Relaxed structures: Hf2Ta2AlC3

The amount of Zr in Hf2Ta2AlC3 was varied, by putting it in place of one Hf atom in cells of 64 and 16 atoms. In each cell the atoms and the lattice relaxed.

Hf2Ta2AlC3 (P63/mmc), relaxed in PBEsol (our DFT code):
{"group": "P6_3/mmc", "cell": {"a": 3.17, "c": 24.314}, "sites": [["Al", "2c", "1/3", "2/3", 0.25], ["C", "2a", 0, 0, 0], ["C", "4f", "1/3", "2/3", 0.6127], ["Hf", "4f", "1/3", "2/3", 0.0546], ["Ta", "4e", 0, 0, 0.1605]]}

Hf2Ta2AlC3 (P63/mmc), relaxed in BEEF-vdW (VASP):
{"group": "P6_3/mmc", "cell": {"a": 3.198, "c": 24.505}, "sites": [["Al", "2c", "1/3", "2/3", 0.25], ["C", "2a", 0, 0, 0], ["C", "4f", "1/3", "2/3", 0.6125], ["Hf", "4f", "1/3", "2/3", 0.0546], ["Ta", "4e", 0, 0, 0.1606]]}

Hf2Ta2AlC3 (P63/mmc), relaxed in LDA (VASP):
{"group": "P6_3/mmc", "cell": {"a": 3.155, "c": 24.164}, "sites": [["Al", "2c", "1/3", "2/3", 0.25], ["C", "2a", 0, 0, 0], ["C", "4f", "1/3", "2/3", 0.6126], ["Hf", "4f", "1/3", "2/3", 0.0546], ["Ta", "4e", 0, 0, 0.1606]]}

Hf2Ta2AlC3 (P63/mmc), relaxed in r2SCAN+SOC (our DFT code):
{"group": "P6_3/mmc", "cell": {"a": 3.186, "c": 24.416}, "sites": [["Al", "2c", "1/3", "2/3", 0.25], ["C", "2a", 0, 0, 0], ["C", "4f", "1/3", "2/3", 0.6127], ["Hf", "4f", "1/3", "2/3", 0.0547], ["Ta", "4e", 0, 0, 0.1606]]}

Hf2Ta2AlC3 (P63/mmc), relaxed in HSE06 (our DFT code):
{"group": "P6_3/mmc", "cell": {"a": 3.186, "c": 24.415}, "sites": [["Al", "2c", "1/3", "2/3", 0.25], ["C", "2a", 0, 0, 0], ["C", "4f", "1/3", "2/3", 0.6128], ["Hf", "4f", "1/3", "2/3", 0.0547], ["Ta", "4e", 0, 0, 0.1605]]}

Zr substituting for Hf in Hf2Ta2AlC3 (P63/mmc), 6.25% Zr, relaxed in r2SCAN (our DFT code):
{"group": "P3m1", "cell": {"a": 6.382, "c": 24.431}, "sites": [["Al", "1a", 0, 0, 0.2502], ["Al", "1c", "2/3", "1/3", 0.7499], ["Al", "3d", 0.1667, 0.3333, 0.7499], ["Al", "3d", 0.5004, 0.0008, 0.2502], ["C", "1a", 0, 0, 0.6127], ["C", "1a", 0, 0, 0.8871], ["C", "1b", "1/3", "2/3", 0], ["C", "1b", "1/3", "2/3", 0.5001], ["C", "1c", "2/3", "1/3", 0.1129], ["C", "1c", "2/3", "1/3", 0.3874], ["C", "3d", 0, 0.5, 0.6127], ["C", "3d", 0.0002, 0.5001, 0.887], ["C", "3d", 0.1667, 0.3334, 0.3874], ["C", "3d", 0.1678, 0.3355, 0.1133], ["C", "3d", 0.3333, 0.1667, 0.5], ["C", "3d", 0.3351, 0.1676, 0.9995], ["Hf", "1a", 0, 0, 0.4454], ["Hf", "1c", "2/3", "1/3", 0.5547], ["Hf", "1c", "2/3", "1/3", 0.945], ["Hf", "3d", 0, 0.5, 0.4454], ["Hf", "3d", 0.0001, 0.5, 0.0546], ["Hf", "3d", 0.1667, 0.3333, 0.9451], ["Hf", "3d", 0.1667, 0.3333, 0.5547], ["Ta", "1b", "1/3", "2/3", 0.1611], ["Ta", "1b", "1/3", "2/3", 0.3395], ["Ta", "1b", "1/3", "2/3", 0.6606], ["Ta", "1b", "1/3", "2/3", 0.8392], ["Ta", "3d", 0.3332, 0.1666, 0.8391], ["Ta", "3d", 0.3333, 0.1667, 0.3395], ["Ta", "3d", 0.3333, 0.1667, 0.6606], ["Ta", "3d", 0.3335, 0.1667, 0.1608], ["Zr", "1a", 0, 0, 0.0549]]}

Zr substituting for Hf in Hf2Ta2AlC3 (P63/mmc), 6.25% Zr, relaxed in PBEsol (our DFT code):
{"group": "P3m1", "cell": {"a": 6.346, "c": 24.305}, "sites": [["Al", "1a", 0, 0, 0.2502], ["Al", "1c", "2/3", "1/3", 0.7499], ["Al", "3d", 0.1667, 0.3333, 0.7499], ["Al", "3d", 0.5003, 0.0007, 0.2502], ["C", "1a", 0, 0, 0.6126], ["C", "1a", 0, 0, 0.8872], ["C", "1b", "1/3", "2/3", 0], ["C", "1b", "1/3", "2/3", 0.5001], ["C", "1c", "2/3", "1/3", 0.1127], ["C", "1c", "2/3", "1/3", 0.3875], ["C", "3d", 0, 0.5, 0.6126], ["C", "3d", 0.0001, 0.5001, 0.8871], ["C", "3d", 0.1667, 0.3334, 0.3875], ["C", "3d", 0.1676, 0.3353, 0.1131], ["C", "3d", 0.3333, 0.1667, 0.5], ["C", "3d", 0.3349, 0.1675, 0.9995], ["Hf", "1a", 0, 0, 0.4455], ["Hf", "1c", "2/3", "1/3", 0.5546], ["Hf", "1c", "2/3", "1/3", 0.9451], ["Hf", "3d", 0.0001, 0.5, 0.0545], ["Hf", "3d", 0.1667, 0.3333, 0.9452], ["Hf", "3d", 0.1667, 0.3333, 0.5546], ["Hf", "3d", 0.5, 0, 0.4455], ["Ta", "1b", "1/3", "2/3", 0.1609], ["Ta", "1b", "1/3", "2/3", 0.3397], ["Ta", "1b", "1/3", "2/3", 0.6603], ["Ta", "1b", "1/3", "2/3", 0.8394], ["Ta", "3d", 0.3332, 0.1666, 0.8394], ["Ta", "3d", 0.3333, 0.1667, 0.3398], ["Ta", "3d", 0.3333, 0.1667, 0.6603], ["Ta", "3d", 0.3335, 0.1667, 0.1605], ["Zr", "1a", 0, 0, 0.0548]]}

Zr substituting for Hf in Hf2Ta2AlC3 (P63/mmc), 6.25% Zr, relaxed in BEEF-vdW (VASP):
{"group": "P3m1", "cell": {"a": 6.4, "c": 24.506}, "sites": [["Al", "1a", 0, 0, 0.2502], ["Al", "1c", "2/3", "1/3", 0.7499], ["Al", "3d", 0.1667, 0.3333, 0.7499], ["Al", "3d", 0.5004, 0.0007, 0.2502], ["C", "1a", 0, 0, 0.6125], ["C", "1a", 0, 0, 0.8874], ["C", "1b", "1/3", "2/3", 0], ["C", "1b", "1/3", "2/3", 0.5001], ["C", "1c", "2/3", "1/3", 0.1126], ["C", "1c", "2/3", "1/3", 0.3876], ["C", "3d", 0, 0.5, 0.6125], ["C", "3d", 0.0002, 0.5001, 0.8872], ["C", "3d", 0.1667, 0.3334, 0.3876], ["C", "3d", 0.1677, 0.3354, 0.1131], ["C", "3d", 0.3333, 0.1667, 0.5], ["C", "3d", 0.335, 0.1675, 0.9995], ["Hf", "1a", 0, 0, 0.4455], ["Hf", "1c", "2/3", "1/3", 0.5546], ["Hf", "1c", "2/3", "1/3", 0.9451], ["Hf", "3d", 0.0001, 0.5001, 0.0546], ["Hf", "3d", 0.1666, 0.3333, 0.9452], ["Hf", "3d", 0.1667, 0.3333, 0.5546], ["Hf", "3d", 0.5, 0, 0.4454], ["Ta", "1b", "1/3", "2/3", 0.161], ["Ta", "1b", "1/3", "2/3", 0.3395], ["Ta", "1b", "1/3", "2/3", 0.6605], ["Ta", "1b", "1/3", "2/3", 0.8393], ["Ta", "3d", 0.3332, 0.1666, 0.8392], ["Ta", "3d", 0.3333, 0.1667, 0.3396], ["Ta", "3d", 0.3333, 0.1667, 0.6605], ["Ta", "3d", 0.3335, 0.1667, 0.1607], ["Zr", "1a", 0, 0, 0.0548]]}

Zr substituting for Hf in Hf2Ta2AlC3 (P63/mmc), 6.25% Zr, relaxed in r2SCAN+SOC (our DFT code):
{"group": "P3m1", "cell": {"a": 6.377, "c": 24.427}, "sites": [["Al", "1a", 0, 0, 0.2502], ["Al", "1c", "2/3", "1/3", 0.7499], ["Al", "3d", 0.1667, 0.3333, 0.7499], ["Al", "3d", 0.5004, 0.0008, 0.2503], ["C", "1a", 0, 0, 0.6127], ["C", "1a", 0, 0, 0.8872], ["C", "1b", "1/3", "2/3", 0], ["C", "1b", "1/3", "2/3", 0.5001], ["C", "1c", "2/3", "1/3", 0.1128], ["C", "1c", "2/3", "1/3", 0.3875], ["C", "3d", 0, 0.5, 0.6126], ["C", "3d", 0.0002, 0.5001, 0.887], ["C", "3d", 0.1667, 0.3334, 0.3874], ["C", "3d", 0.1678, 0.3356, 0.1132], ["C", "3d", 0.3333, 0.1667, 0.5], ["C", "3d", 0.3352, 0.1676, 0.9995], ["Hf", "1a", 0, 0, 0.4454], ["Hf", "1c", "2/3", "1/3", 0.5547], ["Hf", "1c", "2/3", "1/3", 0.945], ["Hf", "3d", 0, 0.5, 0.4454], ["Hf", "3d", 0.0001, 0.5, 0.0546], ["Hf", "3d", 0.1667, 0.3333, 0.9451], ["Hf", "3d", 0.1667, 0.3333, 0.5547], ["Ta", "1b", "1/3", "2/3", 0.1611], ["Ta", "1b", "1/3", "2/3", 0.3395], ["Ta", "1b", "1/3", "2/3", 0.6605], ["Ta", "1b", "1/3", "2/3", 0.8392], ["Ta", "3d", 0.3332, 0.1666, 0.8392], ["Ta", "3d", 0.3333, 0.1667, 0.3396], ["Ta", "3d", 0.3333, 0.1667, 0.6605], ["Ta", "3d", 0.3335, 0.1668, 0.1608], ["Zr", "1a", 0, 0, 0.0549]]}

Zr substituting for Hf in Hf2Ta2AlC3 (P63/mmc), 6.25% Zr, relaxed in HSE06 (our DFT code):
{"group": "P3m1", "cell": {"a": 6.374, "c": 24.42}, "sites": [["Al", "1a", 0, 0, 0.2501], ["Al", "1c", "2/3", "1/3", 0.7499], ["Al", "3d", 0.1667, 0.3334, 0.7499], ["Al", "3d", 0.5003, 0.0006, 0.2502], ["C", "1a", 0, 0, 0.6127], ["C", "1a", 0, 0, 0.8872], ["C", "1b", "1/3", "2/3", 0.0001], ["C", "1b", "1/3", "2/3", 0.5], ["C", "1c", "2/3", "1/3", 0.1129], ["C", "1c", "2/3", "1/3", 0.3873], ["C", "3d", 0, 0.5, 0.6127], ["C", "3d", 0.0001, 0.5001, 0.887], ["C", "3d", 0.1667, 0.3334, 0.3873], ["C", "3d", 0.1675, 0.3349, 0.1131], ["C", "3d", 0.3333, 0.1667, 0.5], ["C", "3d", 0.3345, 0.1673, 0.9996], ["Hf", "1a", 0, 0, 0.4453], ["Hf", "1c", "2/3", "1/3", 0.5547], ["Hf", "1c", "2/3", "1/3", 0.945], ["Hf", "3d", 0.0002, 0.5001, 0.0547], ["Hf", "3d", 0.1666, 0.3332, 0.9451], ["Hf", "3d", 0.1667, 0.3333, 0.5547], ["Hf", "3d", 0.5, 0, 0.4453], ["Ta", "1b", "1/3", "2/3", 0.1609], ["Ta", "1b", "1/3", "2/3", 0.3395], ["Ta", "1b", "1/3", "2/3", 0.6605], ["Ta", "1b", "1/3", "2/3", 0.8394], ["Ta", "3d", 0.3332, 0.1666, 0.8393], ["Ta", "3d", 0.3333, 0.1667, 0.3396], ["Ta", "3d", 0.3333, 0.1667, 0.6605], ["Ta", "3d", 0.3334, 0.1667, 0.1606], ["Zr", "1a", 0, 0, 0.055]]}

Zr substituting for Hf in Hf2Ta2AlC3 (P63/mmc), 25% Zr, relaxed in r2SCAN (our DFT code):
16
Lattice="3.1947 0 0 -1.5974 2.7667 0 0 0 24.4726" pbc="T T T"
Zr 0 1.844 1.339
C 1.597 0.922 2.803
Ta 0 0 3.955
Al 0 1.844 6.14
Ta 0 0 8.32
C 1.597 0.922 9.489
Hf 0 1.844 10.906
C 0 0 12.24
Hf 1.597 0.922 13.574
C 0 1.844 14.992
Ta 0 0 16.161
Al 1.597 0.922 18.341
Ta 0 0 20.521
C 0 1.844 21.688
Hf 1.597 0.922 23.112
C 0 0 24.435

Zr substituting for Hf in Hf2Ta2AlC3 (P63/mmc), 25% Zr, relaxed in PBEsol (our DFT code):
16
Lattice="3.1755 0 0 -1.5878 2.7501 0 0 0 24.3526" pbc="T T T"
Zr 0 1.833 1.331
C 1.588 0.917 2.784
Ta 0 0 3.93
Al 0 1.833 6.109
Ta 0 0 8.283
C 1.588 0.917 9.443
Hf 0 1.833 10.854
C 0 0 12.18
Hf 1.588 0.917 13.506
C 0 1.833 14.916
Ta 0 0 16.077
Al 1.588 0.917 18.252
Ta 0 0 20.426
C 0 1.833 21.585
Hf 1.588 0.917 23.002
C 0 0 24.318

Zr substituting for Hf in Hf2Ta2AlC3 (P63/mmc), 25% Zr, relaxed in BEEF-vdW (VASP):
16
Lattice="3.203 0 0 -1.6015 2.7739 0 0 0 24.546" pbc="T T T"
Zr 0 1.849 1.342
C 1.601 0.925 2.805
Ta 0 0 3.965
Al 0 1.849 6.157
Ta 0 0 8.345
C 1.601 0.925 9.521
Hf 0 1.849 10.939
C 0 0 12.277
Hf 1.601 0.925 13.614
C 0 1.849 15.032
Ta 0 0 16.208
Al 1.601 0.925 18.397
Ta 0 0 20.584
C 0 1.849 21.76
Hf 1.601 0.925 23.184
C 0 0 24.511

Zr substituting for Hf in Hf2Ta2AlC3 (P63/mmc), 25% Zr, relaxed in LDA (VASP):
16
Lattice="3.1607 0 0 -1.5803 2.7372 0 0 0 24.208" pbc="T T T"
Zr 0 1.825 1.323
C 1.58 0.912 2.771
Ta 0 0 3.914
Al 0 1.825 6.076
Ta 0 0 8.233
C 1.58 0.912 9.39
Hf 0 1.825 10.79
C 0 0 12.108
Hf 1.58 0.912 13.426
C 0 1.825 14.826
Ta 0 0 15.983
Al 1.58 0.912 18.141
Ta 0 0 20.299
C 0 1.825 21.455
Hf 1.58 0.912 22.861
C 0 0 24.17

Zr substituting for Hf in Hf2Ta2AlC3 (P63/mmc), 25% Zr, relaxed in r2SCAN+SOC (our DFT code):
16
Lattice="3.193 0 0 -1.5965 2.7652 0 0 0 24.4612" pbc="T T T"
Zr 0 1.843 1.338
C 1.596 0.922 2.803
Ta 0 0 3.955
Al 0 1.843 6.139
Ta 0 0 8.317
C 1.596 0.922 9.486
Hf 0 1.843 10.902
C 0 0 12.235
Hf 1.596 0.922 13.568
C 0 1.843 14.984
Ta 0 0 16.152
Al 1.596 0.922 18.332
Ta 0 0 20.511
C 0 1.843 21.678
Hf 1.596 0.922 23.1
C 0 0 24.422

Zr substituting for Hf in Hf2Ta2AlC3 (P63/mmc), 25% Zr, relaxed in HSE06 (our DFT code):
16
Lattice="3.1906 0 0 -1.5953 2.7631 0 0 0 24.4383" pbc="T T T"
Zr 0 1.842 1.338
C 1.595 0.921 2.788
Ta 0 0 3.937
Al 0 1.842 6.125
Ta 0 0 8.306
C 1.595 0.921 9.471
Hf 0 1.842 10.887
C 0 0 12.222
Hf 1.595 0.921 13.557
C 0 1.842 14.973
Ta 0 0 16.137
Al 1.595 0.921 18.32
Ta 0 0 20.502
C 0 1.842 21.664
Hf 1.595 0.921 23.085
C 0 0 24.413
